Relaxed point defects in MgCd2Te3 (Cc)

Each is one defect in a periodic cell, named by the atoms that it adds and removes. Nearby atoms may have rearranged, and its site needn't be the most stable one. Unless it was free, the lattice is the bulk crystal's, which may come from another functional.

Mg in place of one Te atom (Cd16Mg9Te23, charge +4), relaxed in r2SCAN+rVV10:
48
Lattice="-6.634 -6.882 7.4921 -6.634 6.882 7.4921 -9.2664 -6.882 -7.5022" pbc="T T T"
Mg -10.599 -8.107 -3.948
Te -11.862 -5.778 -2.805
Mg -9.347 -5.925 -1.753
Mg -12.097 -5.646 0.047
Cd -11.914 -1.104 -0.022
Cd -3.989 -1.086 0.018
Cd -7.939 -3.323 0.774
Te -13.238 -8.001 0.89
Te -5.224 -3.44 0.898
Te -13.275 -3.349 0.929
Te -1.313 -1.068 0.856
Te -9.344 -5.748 0.957
Te -9.272 -0.955 0.951
Cd -17.893 -10.224 3.421
Cd -12.777 0.648 3.424
Mg -12.958 -7.506 3.525
Cd -17.208 -5.644 3.63
Cd -5.543 1.21 3.648
Cd -13.138 -3.595 3.697
Cd -5.191 -3.385 3.725
Mg -9.153 -0.993 3.737
Cd -9.256 -5.67 4.125
Te -10.541 -3.249 4.613
Te -10.576 -8.051 4.677
Te -18.538 -7.898 4.672
Te -14.6 -5.722 4.72
Te -6.549 -5.66 4.674
Te -18.468 -3.376 4.669
Te -14.579 -1.109 4.681
Te -6.565 -1.134 4.672
Te -10.463 1.243 4.721
Te -6.511 3.583 4.676
Mg -6.616 -5.74 7.438
Cd -10.538 -3.332 7.426
Mg -14.431 -5.687 7.478
Cd -18.466 -3.375 7.468
Cd -6.641 -1.038 7.486
Mg -10.593 1.161 7.478
Cd -6.665 3.493 7.471
Cd -14.434 -1.246 7.646
Te -19.894 -5.646 8.308
Te -7.858 -3.431 8.318
Te -11.843 -5.627 8.382
Te -15.843 -3.492 8.394
Te -7.984 1.219 8.361
Te -11.822 -1.071 8.474
Cd -15.76 -3.369 11.177
Mg -11.897 -1.024 11.238

Mg in place of one Te atom (Cd16Mg9Te23, charge -2), relaxed in r2SCAN+rVV10:
48
Lattice="-6.634 -6.882 7.4921 -6.634 6.882 7.4921 -9.2664 -6.882 -7.5022" pbc="T T T"
Mg -10.439 -8.006 -3.792
Te -11.824 -5.757 -2.797
Te -7.805 -3.461 -2.756
Cd -15.841 -8.04 0.04
Mg -11.84 -5.747 0.015
Cd -8.114 -3.215 0.036
Cd -3.851 -1.092 0.039
Cd -15.851 -3.429 0.05
Mg -15.166 -12.626 0.279
Cd -12.887 -10.838 0.794
Cd -12.862 -0.633 0.756
Te -9.202 -5.731 0.914
Te -5.327 -3.387 0.868
Te -1.132 -0.982 0.924
Te -13.208 -7.92 1.015
Te -13.2 -3.547 0.971
Te -9.627 -1.034 0.976
Cd -13.181 1.139 3.09
Cd -17.131 -5.753 3.599
Cd -17.043 -10.333 3.705
Cd -9.217 -5.728 3.735
Cd -5.211 -3.429 3.678
Mg -9.262 -1.089 3.724
Cd -9.272 3.354 3.726
Mg -13.247 -8.005 3.796
Cd -13.283 -3.457 3.799
Cd -5.249 1.155 3.784
Te -18.504 -8.044 4.639
Te -18.43 -3.393 4.615
Te -10.558 -8.028 4.689
Te -10.533 -3.41 4.688
Te -6.617 -1.165 4.675
Te -14.505 -1.082 4.72
Te -10.646 1.097 4.725
Te -6.585 3.49 4.686
Te -14.562 -5.775 4.82
Te -6.475 -5.772 4.777
Mg -19.527 -5.676 5.943
Cd -10.496 -3.487 7.528
Cd -14.736 -1.356 7.525
Mg -10.732 1.135 7.472
Mg -14.75 -5.737 7.63
Te -8.045 1.144 8.306
Te -12.001 -5.732 8.426
Te -7.765 -3.608 8.376
Te -16.269 -3.546 8.422
Te -11.966 -1.206 8.405
Mg -11.851 -1.17 11.169
